Relaxed point defects in TiSn7O16 (Fmmm)

Each is one defect in a periodic cell, named by the atoms that it adds and removes. Nearby atoms may have rearranged, and its site needn't be the most stable one. Unless it was free, the lattice is the bulk crystal's, which may come from another functional.

O in place of one Ti atom (O49Sn21Ti2, charge -2), loosely relaxed in r2SCAN:
72
Lattice="-6.6995 6.7054 0 -6.6995 -6.7054 0 -6.6995 0 9.5229" pbc="T T T"
O -5.384 -3.238 0.002
O -8.658 0.005 0.005
Sn -6.658 -0.04 0.005
O -4.6 0 0.001
O -8.01 3.228 0.022
Sn -10.084 -0.015 1.542
Sn -6.698 -3.38 1.596
O -10.039 -2.082 1.606
O -3.29 -2.05 1.575
Sn -3.307 -0.025 1.611
O -3.297 2.013 1.556
O -10.064 2.054 1.597
Sn -6.68 3.345 1.62
O -6.761 -5.324 1.684
O -6.656 -1.286 1.671
O -6.64 1.265 1.65
O -6.628 5.278 1.828
Sn -13.378 0.043 3.109
O -8.692 0.003 3.129
O -12.046 -3.444 3.21
Sn -10.026 -3.384 3.175
O -8.003 -3.286 3.22
O -15.451 -0.007 3.209
O -11.323 0.031 3.181
Ti -6.699 -0.002 3.168
O -4.682 -0.014 3.173
Sn -10.042 3.346 3.177
O -8.02 3.284 3.205
O -12.073 3.413 3.211
O -6.691 1.306 4.649
Sn -13.387 -3.32 4.746
O -10.033 -2.048 4.746
O -6.706 -1.223 4.741
Sn -10.029 -0.002 4.717
O -10.015 -4.678 4.775
Sn -6.685 -3.306 4.778
O -13.407 -1.251 4.833
O -10.097 2.05 4.776
O -10.043 4.655 4.761
Sn -10.061 6.69 4.778
O -13.389 1.311 4.863
O -12.071 -3.313 6.306
Sn -10.047 -3.34 6.333
Ti -13.423 -0.017 6.293
O -11.406 -0.018 6.289
O -8.764 0.028 6.3
Sn -10.044 3.358 6.349
O -8.011 3.384 6.306
O -8.002 -3.336 6.352
O -4.659 -0.051 6.357
O -15.408 -0.003 6.364
Sn -6.704 0.142 6.357
O -12.108 3.481 6.402
O -13.384 -5.295 7.825
Sn -10.108 -0.012 7.846
Sn -13.393 -3.345 7.924
O -16.703 -2.062 7.919
O -10.042 -2.049 7.928
O -13.352 -1.274 7.852
O -7.066 -1.305 7.938
O -13.342 1.24 7.867
O -10.07 2.033 7.929
O -16.717 2.06 7.905
Sn -16.748 -0.001 7.967
Sn -13.432 3.261 7.961
O -7.318 -0.748 9.251
O -8.706 -0.041 9.381
Sn -16.737 -3.338 9.514
O -14.701 -3.24 9.518
O -17.981 -0.042 9.499
Sn -16.761 3.324 9.517
O -12.094 3.32 9.505

O in place of one Ti atom (O49Sn21Ti2, charge -4), loosely relaxed in r2SCAN:
72
Lattice="-6.6995 6.7054 0 -6.6995 -6.7054 0 -6.6995 0 9.5229" pbc="T T T"
Sn -10.052 -3.353 0.016
O -8.02 -3.217 0.027
O -5.397 -3.244 0.015
O -8.696 -0.015 0.014
Sn -6.714 -0.009 0.006
O -4.729 0.003 0.004
O -11.284 0.062 0.017
O -5.393 3.234 0.002
Sn -10.063 3.325 0.031
O -2.149 0.113 0.052
O -8.053 3.027 0.093
Sn -6.701 -3.368 1.611
O -10.063 -2.041 1.605
O -3.353 -2.045 1.605
Sn -10.093 0.015 1.581
Sn -3.356 0.022 1.588
O -3.375 2.085 1.633
Sn -6.706 3.36 1.609
O -6.694 -5.299 1.722
O -6.69 -1.282 1.688
O -6.667 1.268 1.696
O -10.109 2.065 1.656
O -6.682 5.295 1.735
Sn -13.393 0.005 3.079
O -12.075 -3.386 3.225
Sn -10.05 -3.316 3.195
O -8.018 -3.272 3.224
O -15.454 -0.006 3.196
O -11.334 0.001 3.226
O -8.711 0.001 3.169
Ti -6.697 -0.018 3.173
O -4.681 0.008 3.187
O -8.035 3.336 3.222
O -12.082 3.421 3.234
Sn -10.055 3.384 3.201
O -6.686 -1.231 4.691
O -6.72 1.329 4.654
O -9.992 -4.625 4.765
Sn -13.405 -3.305 4.762
Sn -6.698 -3.321 4.785
O -10.058 -2.02 4.786
O -13.39 -1.247 4.837
Sn -16.704 0.031 4.765
Sn -10.04 0.02 4.781
O -13.417 1.281 4.837
O -10.039 2.06 4.779
O -10.087 4.683 4.795
O -12.085 -3.322 6.322
O -8.015 -3.331 6.337
Ti -13.392 0.014 6.318
O -8.729 -0.026 6.34
Sn -6.678 0.174 6.348
O -4.595 0.166 6.281
O -8.033 3.418 6.313
Sn -10.055 -3.333 6.363
O -15.394 -0.006 6.38
O -11.366 0.013 6.381
O -12.098 3.221 6.35
Sn -10.068 3.361 6.365
O -12.778 5.425 7.564
O -13.459 -5.275 7.839
Sn -13.417 -3.331 7.943
O -16.73 -2.048 7.935
O -13.392 -1.278 7.85
O -13.412 1.251 7.855
O -16.726 2.069 7.926
O -10.041 2.065 7.933
O -10.086 -2.059 7.963
Sn -16.811 0.007 7.961
Sn -9.988 -0.003 7.98
Sn -13.437 3.285 7.969
O -13.989 5.152 8.425

O in place of one Ti atom (O49Sn21Ti2, charge -1, atomic moments summing to 0.9 μB), loosely relaxed in r2SCAN:
72
Lattice="-6.6995 6.7054 0 -6.6995 -6.7054 0 -6.6995 0 9.5229" pbc="T T T"
O -5.389 -3.254 0.005
O -8.657 0.003 0.004
O -4.571 -0.008 0.003
O -8.009 3.271 0.014
Sn -10.08 -0.015 1.539
Sn -6.697 -3.394 1.6
O -10.03 -2.083 1.603
O -3.308 -2.047 1.582
O -6.633 1.248 1.639
O -3.301 2.004 1.565
O -10.051 2.054 1.597
Sn -6.688 3.303 1.604
O -6.771 -5.346 1.656
O -6.649 -1.293 1.669
Sn -3.357 -0.025 1.654
O -6.696 5.29 1.734
O -8.695 0 3.13
Sn -13.391 0.062 3.111
O -12.059 -3.374 3.185
Sn -10.021 -3.379 3.175
O -7.998 -3.3 3.223
O -15.456 -0.014 3.213
O -11.342 0.001 3.167
Ti -6.719 -0.022 3.161
O -4.697 -0.015 3.205
Sn -10.045 3.343 3.179
O -8.012 3.314 3.19
O -12.076 3.391 3.215
O -6.698 1.316 4.629
Sn -13.389 -3.317 4.745
O -10.03 -2.054 4.749
O -6.712 -1.226 4.737
Sn -10.04 -0.01 4.709
O -10.021 -4.677 4.776
Sn -6.686 -3.307 4.785
O -13.413 -1.243 4.798
O -10.084 2.041 4.776
O -10.043 4.647 4.766
Sn -10.061 6.685 4.795
O -13.402 1.316 4.875
O -12.075 -3.325 6.305
Sn -10.045 -3.345 6.338
Ti -13.43 -0.02 6.286
O -11.412 -0.021 6.277
O -8.761 0.006 6.302
Sn -6.706 0.148 6.315
O -8.004 3.38 6.309
O -7.989 -3.277 6.383
O -4.669 -0.058 6.365
O -15.408 -0.009 6.371
Sn -10.036 3.35 6.355
O -12.105 3.485 6.413
O -13.388 -5.305 7.811
O -13.344 -1.278 7.848
Sn -10.119 -0.022 7.832
Sn -13.389 -3.34 7.925
O -16.699 -2.072 7.926
O -10.064 -2.051 7.927
O -13.335 1.229 7.869
O -10.044 2.014 7.936
O -16.711 2.056 7.909
Sn -16.75 -0.007 7.972
Sn -13.416 3.24 7.97
O -7.033 -1.239 8.051
O -7.232 -0.457 9.228
O -8.672 -0.176 9.406
Sn -16.726 -3.345 9.52
O -14.693 -3.265 9.518
Sn -13.355 -0.056 9.52
O -17.991 -0.047 9.502
Sn -16.767 3.326 9.519
O -12.087 3.309 9.512

O in place of one Ti atom (O49Sn21Ti2, charge -3, atomic moments summing to 0.9 μB), loosely relaxed in r2SCAN:
72
Lattice="-6.6995 6.7054 0 -6.6995 -6.7054 0 -6.6995 0 9.5229" pbc="T T T"
Sn -10.049 -3.342 0.016
O -8.015 -3.228 0.029
O -5.402 -3.241 0.017
Sn -6.696 -0.065 0.007
O -8.677 -0.005 0.026
O -4.714 -0.006 0.012
O -2.127 0.09 0.03
Sn -10.071 3.328 0.032
O -8.038 3.062 0.066
Sn -6.701 -3.381 1.624
O -10.054 -2.045 1.61
O -3.341 -2.05 1.605
Sn -10.103 0.009 1.571
Sn -3.325 0.016 1.584
O -10.096 2.061 1.647
O -3.384 2.081 1.623
Sn -6.709 3.345 1.629
O -6.682 -5.309 1.709
O -6.692 -1.299 1.696
O -6.66 1.26 1.685
O -6.721 5.291 1.688
Sn -13.393 -0.005 3.056
O -12.072 -3.359 3.224
Sn -10.046 -3.326 3.2
O -8.018 -3.282 3.239
O -15.451 0.009 3.206
O -11.336 -0.014 3.219
O -8.703 0.005 3.163
Ti -6.694 -0.013 3.155
O -4.681 -0.001 3.179
O -8.038 3.329 3.227
O -12.085 3.431 3.245
Sn -10.061 3.38 3.202
O -6.698 1.348 4.614
O -6.689 -1.212 4.745
O -10.003 -4.631 4.781
Sn -13.403 -3.297 4.764
Sn -6.702 -3.31 4.793
O -10.034 -2.022 4.789
O -13.392 -1.245 4.812
Sn -16.719 0.027 4.768
Sn -10.031 0.02 4.771
O -10.076 2.062 4.787
O -10.072 4.684 4.792
O -13.393 1.295 4.863
O -12.084 -3.326 6.32
Ti -13.377 -0.007 6.289
O -8.723 0.005 6.336
O -4.61 0.091 6.311
Sn -6.672 0.232 6.303
O -8.03 3.394 6.311
Sn -10.059 -3.324 6.367
O -8.002 -3.314 6.385
O -15.385 -0.001 6.369
O -11.366 -0.006 6.372
O -12.114 3.343 6.392
Sn -10.06 3.373 6.366
O -12.899 5.483 7.732
O -13.445 -5.293 7.845
O -13.395 -1.303 7.846
Sn -13.417 -3.349 7.94
O -16.73 -2.04 7.937
O -13.387 1.193 7.861
O -16.721 2.074 7.925
O -10.076 2.073 7.934
O -10.058 -2.05 7.965
Sn -16.749 0.019 7.963
Sn -10.003 0.013 7.975
Sn -13.433 3.179 7.989
O -7.416 -1.498 8.303
O -17.97 0.031 9.508
O -12.108 3.281 9.519

O in place of one Ti atom (O49Sn21Ti2, charge +1, atomic moments summing to 0.8 μB), loosely relaxed in r2SCAN:
72
Lattice="-6.6995 6.7054 0 -6.6995 -6.7054 0 -6.6995 0 9.5229" pbc="T T T"
O -8.011 -3.26 0
O -5.383 -3.181 0
O -8.731 0.014 0.002
O -4.686 -0.004 0
Sn -6.706 0.14 0
O -2.091 0.088 0.001
Sn -10.024 3.349 0
O -8.006 3.257 0
O -5.41 3.289 0.001
Sn -3.386 3.367 0
O -6.564 -5.359 1.161
Sn -6.7 -3.157 1.565
O -10.015 -2.062 1.612
O -3.335 -2.055 1.599
O -6.725 -1.167 1.643
Sn -10.005 -0.01 1.625
Sn -3.408 -0.02 1.621
O -10.091 2.028 1.57
O -3.357 2.026 1.562
Sn -6.711 3.407 1.603
O -6.778 5.384 1.626
O -6.704 1.324 1.692
O -7.99 -3.503 3.102
O -12.106 3.249 3.109
O -12.096 -3.356 3.218
Sn -10.055 -3.392 3.177
Sn -13.414 -0.229 3.225
O -15.447 0.043 3.172
O -11.375 -0.001 3.167
O -8.702 0.022 3.2
O -4.719 -0.006 3.194
Ti -6.709 0.051 3.192
Sn -10.046 3.32 3.176
O -8.012 3.309 3.231
O -6.716 -1.366 4.589
Sn -13.399 3.269 4.72
O -10.075 -4.679 4.763
O -10.041 -2.064 4.761
Sn -10.062 -0.016 4.762
Sn -3.364 -0.015 4.761
O -13.39 1.199 4.75
O -6.69 1.197 4.776
O -10.077 2.026 4.761
Sn -6.702 3.268 4.803
O -10.04 4.642 4.761
O -13.416 -1.366 4.934
Sn -10.045 -3.385 6.347
O -8.011 -3.391 6.293
Sn -6.712 -0.231 6.3
O -15.401 0.021 6.321
Ti -13.407 0.049 6.331
O -11.417 -0.007 6.329
Sn -10.055 3.314 6.346
O -12.096 3.355 6.306
O -12.106 -3.452 6.413
O -8.747 0.041 6.351
O -4.674 -0.002 6.358
O -7.992 3.206 6.419
O -13.404 1.324 7.831
O -16.71 -2.062 7.911
O -10.038 -2.055 7.925
O -13.424 -1.166 7.881
Sn -16.699 -0.01 7.899
Sn -10.106 -0.019 7.902
Sn -13.41 3.406 7.922
O -13.476 5.383 7.9
Sn -13.401 -3.158 7.957
O -16.791 2.028 7.953
O -10.056 2.026 7.96
O -13.266 -5.359 8.354
O -13.111 -6.043 9.518
O -17.965 -0.245 9.521

O in place of one Sn atom (O49Sn20Ti3, charge -2), loosely relaxed in r2SCAN:
72
Lattice="-6.6995 6.7054 0 -6.6995 -6.7054 0 -6.6995 0 9.5229" pbc="T T T"
Ti -6.712 -6.539 0.006
Sn -10.055 -3.339 0.009
O -11.423 -0.064 0.002
O -8.776 0.009 0.035
O -8.008 3.327 0.019
O -5.413 3.441 0.065
O -6.697 -5.292 1.221
Sn -3.368 -0.008 1.528
Sn -6.706 -3.314 1.582
O -10.008 -2.056 1.595
O -3.326 -2.052 1.596
Sn -10.105 0.001 1.612
O -3.367 2.041 1.585
O -10.046 2.058 1.569
Sn -6.738 3.302 1.625
O -7.044 5.458 1.565
O -6.673 -1.254 1.658
O -6.654 1.265 1.654
O -13.92 -0.654 2.854
O -15.32 -0.04 3.031
O -8.006 -3.381 3.165
O -12.108 -3.288 3.177
Sn -10.054 -3.35 3.173
O -11.318 -0.031 3.16
O -8.64 0.011 3.18
Ti -6.732 -0.025 3.193
O -4.59 -0.007 3.179
O -12.099 3.338 3.167
Sn -10.068 3.327 3.175
O -8.02 3.306 3.208
O -9.997 -4.689 4.734
O -6.675 -1.299 4.669
Sn -10.124 -0.014 4.731
O -6.646 1.264 4.686
Sn -13.397 -3.363 4.795
O -10.044 -2.08 4.773
Sn -16.691 -0.026 4.772
O -10.08 2.05 4.769
Sn -13.402 3.303 4.766
O -9.984 4.647 4.755
O -13.416 1.341 5.02
O -13.416 -1.409 5.15
Ti -13.392 0.011 6.222
O -8.748 0.018 6.3
Sn -6.705 -0.025 6.344
O -4.659 -0.012 6.334
O -12.066 -3.489 6.373
Sn -10.035 -3.387 6.351
O -8.011 -3.248 6.364
O -15.447 0.017 6.379
O -11.369 0.001 6.361
O -8.021 3.194 6.381
Sn -10.049 3.338 6.357
O -12.079 3.48 6.355
Sn -13.395 -3.298 7.937
O -16.742 -2.053 7.934
O -10.043 -2.056 7.922
O -13.425 -1.261 7.913
Sn -10.056 -0.004 7.9
O -13.389 1.334 7.933
Sn -13.39 3.381 7.944
O -13.394 -5.397 7.964
Sn -16.77 -0.014 7.951
O -16.754 2.034 7.959
O -10.112 2.053 7.961
O -13.425 5.439 7.976
Sn -10.052 -3.337 9.518
O -14.72 -3.243 9.513
O -12.081 -3.225 9.518
Sn -13.424 0.017 9.495
O -11.371 -0.022 9.499
O -8.744 0.025 9.473

O in place of one Sn atom (O49Sn20Ti3, charge -4), loosely relaxed in r2SCAN:
72
Lattice="-6.6995 6.7054 0 -6.6995 -6.7054 0 -6.6995 0 9.5229" pbc="T T T"
O -8.014 -3.255 0
Sn -3.336 3.322 0.001
Ti -13.399 -0.009 0.145
O -8.741 -0.011 0.055
O -6.585 5.287 1.223
O -6.708 -5.352 1.314
O -3.453 -2.108 1.525
Sn -3.337 -0.038 1.538
Sn -6.68 -3.387 1.585
O -10.043 -2.089 1.588
Sn -10.109 -0.024 1.617
O -10.024 2.033 1.592
O -3.314 2.017 1.59
Sn -6.67 3.342 1.572
O -6.655 -1.293 1.651
O -6.651 1.26 1.652
O -8.55 6.108 2.741
Sn -10.028 -3.389 3.188
O -12.073 -3.343 3.164
O -7.988 -3.326 3.188
O -11.309 -0.003 3.172
O -8.628 -0.004 3.171
Ti -6.701 -0.004 3.171
O -4.631 -0.007 3.171
O -12.073 3.335 3.178
O -7.987 3.316 3.157
Sn -10.027 3.374 3.157
O -15.259 0.611 3.605
O -10.021 -2.044 4.75
O -6.651 -1.271 4.69
Sn -10.108 0.013 4.727
O -6.653 1.28 4.692
O -10.167 -4.608 4.822
Sn -13.376 -3.33 4.757
Sn -16.739 0.027 4.805
O -10.044 2.078 4.756
Sn -13.369 3.351 4.772
O -10.011 4.677 4.753
O -13.409 -1.365 5.028
O -13.276 1.407 5.12
Ti -13.397 -0.002 6.197
O -8.012 -3.252 6.348
O -8.74 0.001 6.29
O -8.013 3.241 6.341
Sn -10.034 3.371 6.343
O -12.083 -3.42 6.371
Sn -10.052 -3.308 6.357
O -15.429 0 6.413
O -11.348 -0.04 6.369
Sn -6.697 -0.001 6.377
O -4.652 -0.022 6.368
O -12.055 3.504 6.369
Sn -13.408 -3.36 7.933
O -13.405 -1.303 7.905
Sn -10.03 -0.003 7.904
O -13.401 1.286 7.909
O -16.735 2.043 7.914
O -10.03 2.047 7.914
Sn -13.392 3.345 7.932
O -13.403 -5.416 7.961
O -16.726 -2.058 7.952
O -10.033 -2.054 7.952
Sn -16.728 -0.007 7.964
O -13.403 5.404 7.957
O -12.083 -3.293 9.496
O -18.049 0.024 9.498
Sn -13.398 -0.014 9.49
O -11.352 0.005 9.5
O -8.731 -0.009 9.452
O -14.71 3.235 9.518
O -12.057 3.192 9.497
Sn -16.751 3.298 9.509

O in place of one Sn atom (O49Sn20Ti3, charge -1, atomic moments summing to 0.9 μB), loosely relaxed in r2SCAN:
72
Lattice="-6.6995 6.7054 0 -6.6995 -6.7054 0 -6.6995 0 9.5229" pbc="T T T"
Sn -10.045 -3.34 0.01
O -11.437 -0.062 0.004
O -8.781 0.001 0.042
O -7.993 3.368 0.041
O -5.408 3.432 0.07
O -6.708 -5.293 1.22
Sn -3.383 -0.014 1.514
Sn -6.697 -3.317 1.58
O -10.016 -2.06 1.599
O -3.334 -2.05 1.595
Sn -10.124 -0.002 1.613
O -3.336 2.03 1.585
O -10.033 2.055 1.569
Sn -6.719 3.258 1.628
O -6.665 -1.261 1.655
O -6.654 1.238 1.65
O -7.001 5.502 1.689
O -13.878 -0.522 2.892
O -15.291 -0.115 3.059
Sn -10.042 -3.356 3.174
O -7.997 -3.397 3.166
O -12.099 -3.311 3.177
O -11.336 -0.016 3.163
O -8.647 -0.001 3.178
Ti -6.768 -0.045 3.184
O -4.555 -0.005 3.178
O -12.096 3.322 3.168
Sn -10.066 3.328 3.173
O -8.012 3.333 3.196
O -9.994 -4.691 4.743
O -6.668 -1.301 4.667
Sn -10.138 -0.015 4.73
O -6.649 1.248 4.681
O -10.04 -2.078 4.768
Sn -16.743 -0.025 4.808
O -10.061 2.048 4.767
Sn -13.397 3.316 4.762
Sn -6.696 3.307 4.784
O -9.994 4.65 4.757
O -13.441 -1.393 5.046
O -13.423 1.334 5.026
Ti -13.407 0.031 6.233
O -8.761 0.017 6.296
Sn -6.722 -0.035 6.339
O -12.071 -3.445 6.36
Sn -10.029 -3.38 6.351
O -8.002 -3.257 6.357
O -15.451 0.005 6.376
O -11.392 -0.011 6.357
O -4.679 -0.002 6.361
O -8.01 3.229 6.369
Sn -10.046 3.335 6.356
O -12.08 3.458 6.352
Sn -13.394 -3.29 7.936
O -16.75 -2.056 7.934
O -10.033 -2.057 7.923
O -13.432 -1.256 7.883
Sn -10.06 -0.009 7.897
O -13.409 1.332 7.925
Sn -13.389 3.387 7.946
O -13.408 -5.389 7.957
Sn -16.77 -0.016 7.963
O -16.746 2.035 7.957
O -10.092 2.047 7.959
O -13.429 5.441 7.973
Ti -13.421 -6.513 9.498
Sn -10.045 -3.338 9.52
O -14.712 -3.229 9.511
O -12.078 -3.227 9.51
Sn -13.431 0.002 9.485
O -11.38 -0.017 9.486
O -8.737 -0.002 9.482

O in place of one Sn atom (O49Sn20Ti3, charge -3, atomic moments summing to 0.9 μB), loosely relaxed in r2SCAN:
72
Lattice="-6.6995 6.7054 0 -6.6995 -6.7054 0 -6.6995 0 9.5229" pbc="T T T"
O -8.758 -0.009 0.063
Ti -13.406 0.001 0.152
O -6.727 -5.348 1.314
O -6.658 5.311 1.278
Sn -3.376 -0.023 1.493
Sn -6.678 -3.373 1.583
O -10.041 -2.08 1.582
O -3.384 -2.073 1.555
Sn -10.126 -0.015 1.623
O -10.031 2.043 1.585
O -3.292 2.014 1.597
Sn -6.672 3.343 1.574
O -6.642 -1.282 1.654
O -6.64 1.259 1.653
O -8.469 6.156 2.757
Sn -10.029 -3.36 3.181
O -12.069 -3.349 3.168
O -7.988 -3.336 3.182
O -11.32 -0.004 3.173
O -8.622 -0.004 3.17
Ti -6.737 -0.005 3.17
O -4.541 -0.005 3.173
O -12.069 3.339 3.175
Sn -10.029 3.35 3.163
O -7.988 3.326 3.162
O -15.169 0.543 3.585
O -6.642 -1.27 4.688
Sn -10.12 0.007 4.72
O -6.642 1.269 4.688
O -9.991 4.682 4.747
O -10.084 -4.642 4.789
Sn -13.376 -3.345 4.76
O -10.029 -2.053 4.76
O -10.041 2.07 4.761
Sn -13.37 3.352 4.769
Sn -16.771 0.014 4.852
O -13.427 -1.369 5.029
O -13.356 1.384 5.065
Ti -13.402 -0.013 6.191
O -8.005 -3.248 6.349
O -8.757 -0.001 6.283
O -8.004 3.234 6.345
Sn -10.024 3.366 6.345
O -12.067 -3.437 6.359
Sn -10.036 -3.332 6.355
O -15.448 0 6.407
O -11.368 -0.018 6.354
Sn -6.719 -0.006 6.385
O -4.676 -0.014 6.391
O -12.05 3.47 6.357
Sn -13.392 -3.361 7.933
O -16.731 -2.055 7.947
O -10.041 -2.052 7.941
O -13.413 -1.303 7.896
Sn -10.045 -0.004 7.89
O -13.411 1.293 7.905
O -16.741 2.04 7.926
O -10.032 2.044 7.92
Sn -13.384 3.345 7.933
O -13.412 -5.417 7.969
Sn -16.742 -0.009 7.977
O -13.412 5.399 7.962
O -12.068 -3.28 9.507
O -14.704 -3.248 9.52
O -18.069 0.008 9.511
Sn -13.421 -0.01 9.48
O -11.378 0.002 9.474
O -8.752 -0.009 9.461
O -14.706 3.236 9.517
O -12.051 3.224 9.509
Sn -16.737 3.321 9.512
Sn -10.025 3.329 9.522

Ti in place of one O atom (O47Sn21Ti4, charge +2), loosely relaxed in r2SCAN:
72
Lattice="-6.6995 6.7054 0 -6.6995 -6.7054 0 -6.6995 0 9.5229" pbc="T T T"
O -4.622 0.093 0.005
O -5.399 3.272 0.006
O -5.446 -3.56 0.148
Sn -9.989 3.411 0.052
Ti -11.504 1.456 1.416
O -6.731 5.425 1.493
O -6.74 -5.417 1.568
Sn -6.928 -3.223 1.599
O -9.949 -2 1.605
O -3.343 -1.914 1.593
O -6.748 -1.225 1.643
Sn -3.339 0.104 1.598
O -3.289 2.12 1.593
Sn -6.691 3.324 1.584
Sn -9.406 -0.015 1.66
O -6.844 1.239 1.651
O -12.089 3.12 3
O -11.461 0.222 3.092
Sn -10.012 3.45 3.145
O -12.107 -3.323 3.158
Sn -10.08 -3.306 3.205
Sn -13.474 -0.096 3.227
O -15.466 0.023 3.202
O -4.681 0.093 3.168
O -7.985 3.411 3.174
O -8.03 -3.348 3.254
Ti -6.594 0.013 3.268
O -8.558 -0.174 3.454
O -6.503 -1.33 4.689
O -6.668 1.275 4.704
O -10.038 2.088 4.719
O -10.109 4.698 4.741
Sn -10.066 -6.658 4.789
O -10.035 -4.621 4.778
Sn -13.376 -3.371 4.783
O -10.203 -2 4.774
Sn -10.125 0.045 4.761
Sn -13.357 3.295 4.76
O -13.369 -1.319 4.854
O -13.439 1.241 4.861
O -7.991 -3.238 6.335
O -15.405 -0.04 6.346
O -8.752 -0.044 6.333
Sn -6.717 -0.027 6.333
O -11.41 0.061 6.345
O -12.079 3.345 6.337
O -8.005 3.338 6.345
Sn -10.039 3.386 6.339
O -12.086 -3.471 6.375
Sn -10.042 -3.311 6.366
Ti -13.417 -0.022 6.364
O -4.68 0.057 6.365
O -13.396 1.259 7.837
Sn -13.391 -3.412 7.933
O -16.876 -1.995 7.932
O -13.26 -1.334 7.869
Sn -16.753 0.045 7.919
Sn -10.066 0.041 7.903
O -16.687 2.078 7.947
O -10.029 2.082 7.927
Sn -13.383 3.306 7.911
O -13.501 -5.47 7.985
O -10.105 -2.02 7.987
O -13.378 5.391 8.007
O -15.313 -0.167 9.334
Ti -6.857 -0.122 9.441
Sn -16.781 -3.298 9.507
O -14.744 -3.272 9.463
Sn -13.309 0 9.472
O -8.724 0.023 9.507
O -18.186 0.278 9.51
O -14.665 3.311 9.513

Ti in place of one O atom (O47Sn21Ti4, charge +4), loosely relaxed in r2SCAN:
72
Lattice="-6.6995 6.7054 0 -6.6995 -6.7054 0 -6.6995 0 9.5229" pbc="T T T"
O -7.972 3.064 0.175
O -6.585 -5.491 1.494
O -10.07 -2.016 1.539
O -13.082 -1.178 1.508
Sn -10.941 -0.227 1.529
Sn -3.454 0.013 1.53
O -10.16 1.897 1.508
Sn -6.435 3.514 1.544
Sn -6.683 -3.405 1.562
O -3.339 -2.076 1.552
O -3.428 2.062 1.565
O -6.657 -1.321 1.715
O -6.498 1.336 1.804
Ti -8.335 1.429 1.849
O -8.695 0.14 3.033
O -8.052 3.111 2.953
O -7.98 -3.484 3.138
O -15.506 -0.008 3.079
Sn -9.994 -3.357 3.164
O -12.056 -3.239 3.215
Ti -6.481 -0.229 3.245
O -4.642 -0.113 3.192
Sn -13.529 0.023 3.228
O -12.118 3.289 3.172
Sn -10.142 3.466 3.207
O -11.467 0.045 3.361
O -10.055 -4.651 4.736
O -9.943 -2.008 4.7
O -6.737 -1.347 4.704
O -6.683 1.211 4.659
O -10.029 2.071 4.707
O -13.537 -1.358 4.754
Sn -16.698 0.03 4.757
Sn -10.012 0.028 4.772
O -13.454 1.249 4.84
Sn -13.417 3.283 4.775
Sn -6.692 3.277 4.752
O -9.968 4.692 4.771
O -12.071 -3.422 6.329
Sn -10.04 -3.325 6.309
O -8.009 -3.31 6.345
O -11.408 -0.051 6.288
O -15.391 0.02 6.319
Ti -13.377 -0.027 6.328
Sn -6.721 -0.034 6.326
O -4.683 -0.03 6.293
O -7.999 3.223 6.31
O -12.082 3.434 6.334
Sn -10.036 3.356 6.338
O -8.75 0.015 6.353
O -13.421 -1.331 7.777
Sn -16.744 0.014 7.812
O -13.365 1.25 7.754
Sn -13.4 -3.36 7.888
O -16.614 -2.016 7.945
O -10 -2.036 7.918
Sn -10.146 0.001 7.896
O -16.646 2.046 7.926
O -10.061 2.034 7.906
Sn -13.416 3.295 7.907
O -13.466 -5.433 7.958
O -13.521 5.391 8.035
O -18.163 0.055 9.226
Sn -13.553 -0.107 9.426
Ti -6.905 0.076 9.367
O -12.04 3.353 9.419
O -14.674 -3.339 9.515
O -12.098 -3.33 9.486
Sn -10.08 -3.327 9.464
O -11.466 -0.038 9.489
O -8.777 0.017 9.518
Sn -9.992 3.321 9.476

Ti in place of one O atom (O47Sn21Ti4, charge +6), loosely relaxed in r2SCAN:
72
Lattice="-6.6995 6.7054 0 -6.6995 -6.7054 0 -6.6995 0 9.5229" pbc="T T T"
O -5.377 -3.418 0.02
O -8.784 -0.033 0.027
O -5.422 3.439 0.007
O -1.912 0.254 0.131
O -7.964 -3.712 0.267
Ti -8.524 -5.284 1.533
O -13.378 -1.025 1.519
Sn -6.511 -3.035 1.608
O -9.947 -2.076 1.593
O -3.385 -2.073 1.594
O -6.355 -1.086 1.633
Sn -10.081 0.023 1.588
O -3.534 1.941 1.585
O -10.007 2.053 1.589
Sn -6.71 3.374 1.593
Sn -4.185 -0.295 1.654
O -6.655 1.305 1.662
O -7.957 -3.75 2.913
O -8.675 -6.48 2.994
O -8.734 0 3.149
O -12.124 -3.173 3.181
Sn -10.12 -3.24 3.247
O -11.348 0.01 3.181
O -12.067 3.231 3.172
Sn -9.984 3.32 3.199
O -7.96 3.497 3.179
Ti -6.874 0.115 3.282
Sn -13.317 -0.257 3.378
O -4.774 0.125 3.431
O -6.793 -1.351 4.569
O -9.979 -4.591 4.739
O -6.778 1.284 4.707
O -9.965 4.715 4.71
O -9.982 -1.981 4.788
Sn -10.055 0.048 4.809
Sn -16.67 0.064 4.796
O -13.384 1.176 4.829
O -10.001 2.062 4.774
Sn -13.374 3.231 4.76
Sn -6.701 3.31 4.818
O -13.43 -1.38 4.982
O -7.982 -3.324 6.309
Sn -6.673 -0.074 6.265
O -4.655 0 6.33
O -12.064 3.395 6.326
Sn -10.02 3.405 6.326
O -12.059 -3.434 6.37
Sn -10.021 -3.294 6.378
Ti -13.366 -0.081 6.45
O -15.366 0.033 6.35
O -11.392 -0.003 6.383
O -8.697 0.02 6.361
O -7.986 3.232 6.411
O -13.43 1.273 7.837
Sn -13.364 -3.453 7.945
O -16.665 -1.984 7.907
Sn -16.721 0.053 7.896
Sn -9.999 0.062 7.926
O -16.705 2.069 7.931
Sn -13.39 3.28 7.888
O -13.404 5.331 7.889
O -13.351 -5.533 8.012
O -9.984 -1.985 8.001
O -13.465 -1.342 7.96
O -10.034 2.107 7.969
Ti -13.24 6.463 9.27
O -11.437 0.095 9.367
Sn -16.823 -3.224 9.454
O -18.092 -0.015 9.506
Sn -13.508 0.118 9.475
Sn -16.689 3.329 9.508
O -14.659 3.357 9.522
